Relaxed structures: Im-3m Nb(100) on Cmcm V2B3(010)

4 cells of Nb(100) on 5 of V2B3(010), with [010] along [10-2]; the film is strained by +2.5% and +0.7% in the plane and −1.8% along its normal. The learned potential PET-MAD placed the film on the substrate, for up to three pairs of terminations. DFT then relaxed up to 6 Å on each side of the interface, with the rest of the substrate held and the rest of the film rigid, and the same atoms of each slab alone.

The interface (B60Nb28V40), relaxed in r2SCAN+rVV10:
128
Lattice="-5.9362 3.0202 0 -2.9681 -6.0405 0 0 0 43.2" pbc="T T F"
V -5.193 -4.532 7.62
V -8.161 -1.512 7.62
V -5.193 -1.512 7.62
V -2.225 -1.512 7.62
V -5.193 1.508 7.62
B -6.676 -3.026 8.13
B -3.707 -3.026 8.13
B -6.676 -0.005 8.13
B -3.707 -0.006 8.13
B -0.739 -0.006 8.13
B -8.162 -3.021 9.099
B -5.193 -3.021 9.099
B -2.225 -3.021 9.099
B -5.193 -0.001 9.099
B -2.225 -0.001 9.099
V -3.71 -4.53 10.006
V -6.678 -1.509 10.006
V -3.71 -1.509 10.006
V -0.742 -1.509 10.006
V -3.71 1.511 10.006
B -8.162 -3.021 10.832
B -5.194 -3.021 10.832
B -2.226 -3.021 10.832
B -5.194 -0.001 10.832
B -2.226 -0.001 10.832
B -6.678 -3.02 11.689
B -3.71 -3.02 11.689
B -6.678 0 11.689
B -3.71 0 11.689
B -0.742 0 11.689
V -5.194 -4.53 12.55
V -2.226 -4.53 12.55
V -5.194 -1.51 12.55
V -2.226 -1.51 12.55
V -5.194 1.51 12.55
B -6.678 -3.02 13.414
B -3.71 -3.02 13.414
B -6.678 0 13.414
B -3.71 0 13.414
B -0.742 0 13.414
B -8.162 -3.02 14.354
B -5.194 -3.02 14.354
B -2.226 -3.02 14.354
B -5.194 0 14.354
B -2.226 0 14.354
V -3.71 -4.53 15.016
V -6.678 -1.51 15.016
V -3.71 -1.51 15.016
V -0.742 -1.51 15.016
V -3.71 1.51 15.016
V -8.162 -3.02 16.661
V -5.194 -3.02 16.661
V -2.226 -3.02 16.661
V -5.194 0 16.661
V -2.226 0 16.661
B -3.71 -4.53 17.323
B -6.678 -1.51 17.323
B -3.71 -1.51 17.323
B -0.742 -1.51 17.323
B -3.71 1.51 17.323
B -5.194 -4.53 18.263
B -2.226 -4.53 18.263
B -5.194 -1.51 18.263
B -2.226 -1.51 18.263
B -5.194 1.51 18.263
V -6.678 -3.02 19.127
V -3.71 -3.02 19.127
V -6.678 0 19.127
V -3.71 0 19.127
V -0.742 0 19.127
B -5.192 -4.532 19.987
B -2.228 -4.533 19.986
B -5.194 -1.51 19.983
B -2.224 -1.508 19.986
B -5.197 1.512 19.987
B -6.681 -1.513 20.844
B -3.707 -1.507 20.844
B -3.707 -4.534 20.859
B -0.745 -1.506 20.859
B -3.71 1.51 20.854
V -8.164 -3.028 21.711
V -5.182 -3.023 21.691
V -2.226 -3.02 21.708
V -5.206 0.003 21.692
V -2.224 0.008 21.711
B -3.704 -4.543 22.6
B -6.679 -1.526 22.568
B -3.709 -1.494 22.567
B -0.748 -1.496 22.6
B -3.71 1.51 22.584
B -5.194 -1.51 23.447
B -5.185 -4.536 23.522
B -8.162 -1.526 23.521
B -2.226 -1.493 23.521
B -5.203 1.516 23.521
V -6.665 -3.036 24.152
V -3.691 -3.008 24.152
V -6.697 -0.012 24.152
V -3.723 0.017 24.152
V -0.742 0 24.258
Nb -4.906 -4.087 25.993
Nb -7.731 -1.809 25.995
Nb -2.657 -1.21 25.995
Nb -5.483 1.069 25.993
Nb -5.194 -1.509 27.568
Nb -0.742 0.002 27.684
Nb -2.226 -3.019 27.773
Nb -3.71 1.512 27.787
Nb -4.493 -3.766 29.322
Nb -7.411 -2.212 29.319
Nb -2.974 -0.803 29.318
Nb -5.892 0.75 29.322
Nb -2.222 -3.017 30.915
Nb -5.19 -1.507 30.915
Nb -0.738 0.003 30.915
Nb -3.706 1.513 30.915
Nb -4.446 -3.771 32.55
Nb -7.415 -2.261 32.55
Nb -2.962 -0.751 32.55
Nb -5.931 0.759 32.55
Nb -2.224 -3.02 34.196
Nb -5.192 -1.51 34.196
Nb -0.74 0.001 34.196
Nb -3.708 1.511 34.196
Nb -4.452 -3.781 35.62
Nb -7.421 -2.271 35.62
Nb -2.968 -0.761 35.62
Nb -5.936 0.749 35.62

The strained slab of Im-3m Nb(100) alone (Nb28), relaxed in r2SCAN+rVV10:
28
Lattice="-5.9362 3.0202 0 -2.9681 -6.0405 0 0 0 23.04" pbc="T T F"
Nb -4.458 -3.794 6.854
Nb -7.427 -2.283 6.854
Nb -2.975 -0.774 6.854
Nb -5.943 0.738 6.854
Nb -2.23 -3.03 8.244
Nb -5.198 -1.52 8.244
Nb -0.746 -0.01 8.244
Nb -3.714 1.5 8.244
Nb -4.453 -3.778 9.891
Nb -7.42 -2.268 9.892
Nb -2.969 -0.758 9.891
Nb -5.937 0.752 9.891
Nb -2.222 -3.019 11.517
Nb -5.19 -1.509 11.517
Nb -0.738 0.002 11.517
Nb -3.706 1.512 11.517
Nb -4.447 -3.773 13.152
Nb -7.415 -2.263 13.152
Nb -2.963 -0.753 13.152
Nb -5.931 0.757 13.152
Nb -2.224 -3.022 14.798
Nb -5.192 -1.512 14.798
Nb -0.74 -0.001 14.798
Nb -3.708 1.509 14.798
Nb -4.453 -3.783 16.222
Nb -7.421 -2.273 16.222
Nb -2.969 -0.763 16.222
Nb -5.937 0.747 16.222
